Relaxed structures: F-43m GaN(110) on I4/mmm BaO2(001)

5 cells of GaN(110) on 5 of BaO2(001), with [1-12] along [110]; the film is strained by +4.9% and −4.2% in the plane and −0.4% along its normal. The learned potential PET-MAD placed the film on the substrate, for up to three pairs of terminations. DFT then relaxed up to 6 Å on each side of the interface, with the rest of the substrate held and the rest of the film rigid, and the same atoms of each slab alone.

The interface (30 Ba, 60 Ga, 60 N and 60 O atoms), relaxed in r2SCAN+rVV10:
210
Lattice="3.7904 3.7904 0 -11.3711 7.5807 0 0 0 51.2" pbc="T T F"
O -3.794 3.781 6.526
O -0.004 3.781 6.526
O -7.584 7.572 6.526
O -3.794 7.572 6.526
O -7.585 11.362 6.526
Ba -1.901 1.881 7.284
Ba -5.691 5.672 7.284
Ba -1.901 5.672 7.284
Ba -9.481 9.462 7.284
Ba -5.691 9.462 7.284
O -3.797 3.783 8.019
O -0.006 3.783 8.019
O 3.784 3.783 8.019
O -7.587 7.573 8.019
O -3.797 7.573 8.019
O -1.898 1.896 9.922
O 1.892 1.897 9.922
O -5.688 5.687 9.922
O -1.898 5.687 9.922
O -5.688 9.477 9.922
Ba -3.794 3.784 10.664
Ba -0.003 3.784 10.664
Ba -7.584 7.574 10.664
Ba -3.794 7.574 10.664
Ba -7.584 11.365 10.664
O -1.895 1.895 11.401
O 1.895 1.895 11.401
O -5.686 5.686 11.401
O -1.895 5.686 11.401
O -5.686 9.476 11.401
O 0 0 13.318
O -3.79 3.79 13.318
O 0 3.79 13.318
O -7.581 7.581 13.318
O -3.79 7.581 13.318
Ba -1.895 1.895 14.063
Ba 1.895 1.895 14.063
Ba -5.686 5.686 14.063
Ba -1.895 5.686 14.063
Ba -5.686 9.476 14.063
O 0 0 14.808
O -3.79 3.79 14.808
O 0 3.79 14.808
O -7.581 7.581 14.808
O -3.79 7.581 14.808
O -1.895 1.895 16.724
O 1.895 1.895 16.724
O -5.686 5.686 16.724
O -1.895 5.686 16.724
O -5.686 9.476 16.724
Ba 0 0 17.469
Ba -3.79 3.79 17.469
Ba 0 3.79 17.469
Ba -7.581 7.581 17.469
Ba -3.79 7.581 17.469
O -1.895 1.895 18.214
O 1.895 1.895 18.214
O -5.686 5.686 18.214
O -1.895 5.686 18.214
O -5.686 9.476 18.214
O 0 0 20.131
O -3.79 3.79 20.131
O 0 3.79 20.131
O -7.581 7.581 20.131
O -3.79 7.581 20.131
Ba -1.876 5.693 20.838
Ba -5.708 9.458 20.824
Ba -1.862 1.92 20.928
Ba 1.895 1.905 20.852
Ba -5.708 5.653 20.851
O -3.74 3.812 21.597
O 0.085 3.788 21.618
O -7.647 7.595 21.621
O -3.916 7.577 21.598
O -7.542 11.344 21.631
O -5.866 5.516 23.372
O -1.827 5.798 23.372
O -1.723 2.083 23.604
Ba -3.762 3.886 24.165
Ba -3.849 7.372 24.202
O 1.936 2.051 24.317
Ba 0.027 4.091 24.406
Ba -7.637 7.306 24.436
O -5.895 9.353 24.375
Ba -0.018 0.202 24.681
O -5.753 5.443 24.847
O -1.866 5.8 24.857
O -1.82 2.188 25.088
O -5.749 8.483 25.575
O -9.248 8.987 25.656
N 1.284 3.823 27.217
N -7.735 6.231 27.224
N -7.08 10.678 27.243
N -1.67 4.598 27.312
N -4.645 5.417 27.272
Ga -5.716 9.376 27.287
Ga -8.829 9.986 27.316
Ga -6.42 4.95 27.454
Ga -0.433 3.257 27.582
Ga -3.407 4.097 27.606
Ga 1.458 4.964 28.781
Ga -1.552 5.809 28.82
Ga -4.559 6.613 28.806
Ga -7.604 7.334 28.788
N -2.794 7.34 28.807
Ga -10.675 7.984 28.787
N -5.84 8.089 28.792
N -8.931 8.772 28.825
N -0.583 1.909 28.885
N -3.578 2.71 28.883
N 1.321 3.857 30.414
N -1.693 4.647 30.432
Ga -6.469 4.678 30.435
N -4.702 5.429 30.414
N -7.741 6.18 30.409
Ga -5.713 9.2 30.402
Ga -8.771 9.919 30.407
N -7.012 10.683 30.423
Ga -0.438 3.104 30.465
Ga -3.452 3.893 30.475
N -0.564 1.966 32.015
N -3.586 2.734 32.012
Ga 1.47 4.997 31.988
Ga -1.56 5.778 32.004
Ga -4.586 6.548 32
Ga -7.617 7.297 31.993
N -2.82 7.302 31.992
Ga -10.655 8.031 31.988
N -5.854 8.058 31.991
N -8.9 8.801 32
Ga -0.419 3.121 33.577
Ga -3.451 3.879 33.577
N 1.34 3.881 33.577
Ga -6.483 4.637 33.577
N -1.692 4.639 33.577
N -4.725 5.397 33.577
N -7.757 6.155 33.577
Ga -5.725 9.185 33.577
Ga -8.757 9.943 33.577
N -6.999 10.704 33.577
N -0.555 1.986 35.161
N -3.588 2.744 35.161
Ga 1.477 5.016 35.161
Ga -1.556 5.774 35.161
Ga -4.588 6.532 35.161
Ga -7.62 7.29 35.161
N -2.829 7.292 35.161
Ga -10.652 8.048 35.161
N -5.862 8.051 35.161
N -8.894 8.809 35.161
Ga -0.419 3.121 36.744
Ga -3.451 3.879 36.744
N 1.34 3.881 36.744
Ga -6.483 4.637 36.744
N -1.692 4.639 36.744
N -4.725 5.397 36.744
N -7.757 6.155 36.744
Ga -5.725 9.185 36.744
Ga -8.757 9.943 36.744
N -6.999 10.704 36.744
N -0.555 1.986 38.327
N -3.588 2.744 38.327
Ga 1.477 5.016 38.327
Ga -1.556 5.774 38.327
Ga -4.588 6.532 38.327
Ga -7.62 7.29 38.327
N -2.829 7.292 38.327
Ga -10.652 8.048 38.327
N -5.862 8.051 38.327
N -8.894 8.809 38.327
Ga -0.419 3.121 39.911
Ga -3.451 3.879 39.911
N 1.34 3.881 39.911
Ga -6.483 4.637 39.911
N -1.692 4.639 39.911
N -4.725 5.397 39.911
N -7.757 6.155 39.911
Ga -5.725 9.185 39.911
Ga -8.757 9.943 39.911
N -6.999 10.704 39.911
N -0.552 1.994 41.494
N -3.584 2.752 41.494
Ga 1.479 5.026 41.466
Ga -1.553 5.784 41.466
Ga -4.586 6.542 41.466
Ga -7.618 7.3 41.466
N -2.826 7.301 41.494
Ga -10.65 8.058 41.466
N -5.859 8.059 41.494
N -8.891 8.817 41.494
Ga -0.412 3.136 43.116
Ga -3.445 3.894 43.116
N 1.341 3.876 43.074
N -1.692 4.634 43.074
Ga -6.477 4.652 43.116
N -4.724 5.392 43.074
N -7.756 6.15 43.074
Ga -5.719 9.2 43.116
Ga -8.751 9.959 43.116
N -6.998 10.699 43.074
Ga 1.496 5.242 44.422
Ga -1.536 6 44.422
Ga -4.569 6.758 44.422
Ga -7.601 7.516 44.422
Ga -10.633 8.274 44.422
N -0.556 1.977 44.661
N -3.589 2.735 44.661
N -2.83 7.283 44.661
N -5.863 8.041 44.661
N -8.895 8.799 44.661

The strained slab of F-43m GaN(110) alone (60 Ga and 60 N atoms), relaxed in r2SCAN+rVV10:
120
Lattice="3.7904 3.7904 0 -11.3711 7.5807 0 0 0 30.72" pbc="T T F"
N 1.343 3.859 6.654
N -1.689 4.617 6.654
N -4.721 5.375 6.654
N -7.754 6.133 6.654
N -6.995 10.682 6.654
Ga -0.394 3.332 6.887
Ga -3.426 4.09 6.887
Ga -6.458 4.848 6.887
Ga -5.7 9.396 6.887
Ga -8.732 10.155 6.887
N -0.552 1.965 8.239
N -3.584 2.723 8.239
Ga 1.482 5.019 8.199
Ga -1.55 5.777 8.199
Ga -4.582 6.535 8.199
Ga -7.614 7.293 8.199
N -2.826 7.271 8.239
N -5.859 8.029 8.239
Ga -10.647 8.051 8.199
N -8.891 8.787 8.239
Ga -0.417 3.118 9.845
Ga -3.449 3.876 9.845
N 1.344 3.877 9.824
Ga -6.481 4.634 9.845
N -1.688 4.635 9.824
N -4.72 5.393 9.824
N -7.752 6.151 9.824
Ga -5.723 9.182 9.844
Ga -8.755 9.94 9.845
N -6.995 10.699 9.824
N -0.551 1.973 11.407
N -3.583 2.731 11.407
Ga 1.478 5.005 11.4
Ga -1.554 5.763 11.4
Ga -4.587 6.521 11.4
Ga -7.619 7.279 11.4
N -2.825 7.28 11.407
Ga -10.651 8.037 11.4
N -5.857 8.038 11.407
N -8.89 8.796 11.407
Ga -0.415 3.112 12.982
Ga -3.448 3.87 12.982
N 1.343 3.872 12.982
Ga -6.48 4.628 12.982
N -1.689 4.63 12.982
N -4.722 5.388 12.982
N -7.754 6.147 12.982
Ga -5.722 9.176 12.982
Ga -8.754 9.934 12.982
N -6.996 10.695 12.982
N -0.552 1.977 14.565
N -3.584 2.735 14.565
Ga 1.48 5.007 14.566
Ga -1.552 5.765 14.566
Ga -4.585 6.523 14.566
Ga -7.617 7.281 14.566
N -2.826 7.284 14.565
Ga -10.649 8.039 14.566
N -5.859 8.042 14.565
N -8.891 8.8 14.565
Ga -0.415 3.112 16.149
Ga -3.448 3.87 16.149
N 1.343 3.872 16.149
Ga -6.48 4.628 16.149
N -1.689 4.63 16.149
N -4.722 5.388 16.149
N -7.754 6.147 16.149
Ga -5.722 9.176 16.149
Ga -8.754 9.934 16.149
N -6.996 10.695 16.149
N -0.552 1.977 17.732
N -3.584 2.735 17.732
Ga 1.48 5.007 17.732
Ga -1.552 5.765 17.732
Ga -4.585 6.523 17.732
Ga -7.617 7.281 17.732
N -2.826 7.284 17.732
Ga -10.649 8.039 17.732
N -5.859 8.042 17.732
N -8.891 8.8 17.732
Ga -0.415 3.112 19.315
Ga -3.448 3.87 19.315
N 1.343 3.872 19.315
Ga -6.48 4.628 19.315
N -1.689 4.63 19.315
N -4.722 5.388 19.315
N -7.754 6.147 19.315
Ga -5.722 9.176 19.315
Ga -8.754 9.934 19.315
N -6.996 10.695 19.315
N -0.549 1.985 20.899
N -3.581 2.744 20.899
Ga 1.482 5.017 20.871
Ga -1.55 5.775 20.871
Ga -4.582 6.533 20.871
Ga -7.615 7.291 20.871
N -2.823 7.292 20.899
Ga -10.647 8.049 20.871
N -5.855 8.05 20.899
N -8.888 8.808 20.899
Ga -0.409 3.127 22.521
Ga -3.442 3.885 22.521
N 1.344 3.867 22.479
Ga -6.474 4.643 22.521
N -1.688 4.625 22.479
N -4.721 5.383 22.479
N -7.753 6.142 22.479
Ga -5.716 9.192 22.521
Ga -8.748 9.95 22.521
N -6.995 10.69 22.479
Ga 1.499 5.233 23.827
Ga -1.533 5.991 23.827
Ga -4.566 6.749 23.827
Ga -7.598 7.507 23.827
Ga -10.63 8.265 23.827
N -0.553 1.968 24.066
N -3.586 2.726 24.066
N -2.827 7.274 24.066
N -5.86 8.033 24.066
N -8.892 8.791 24.066
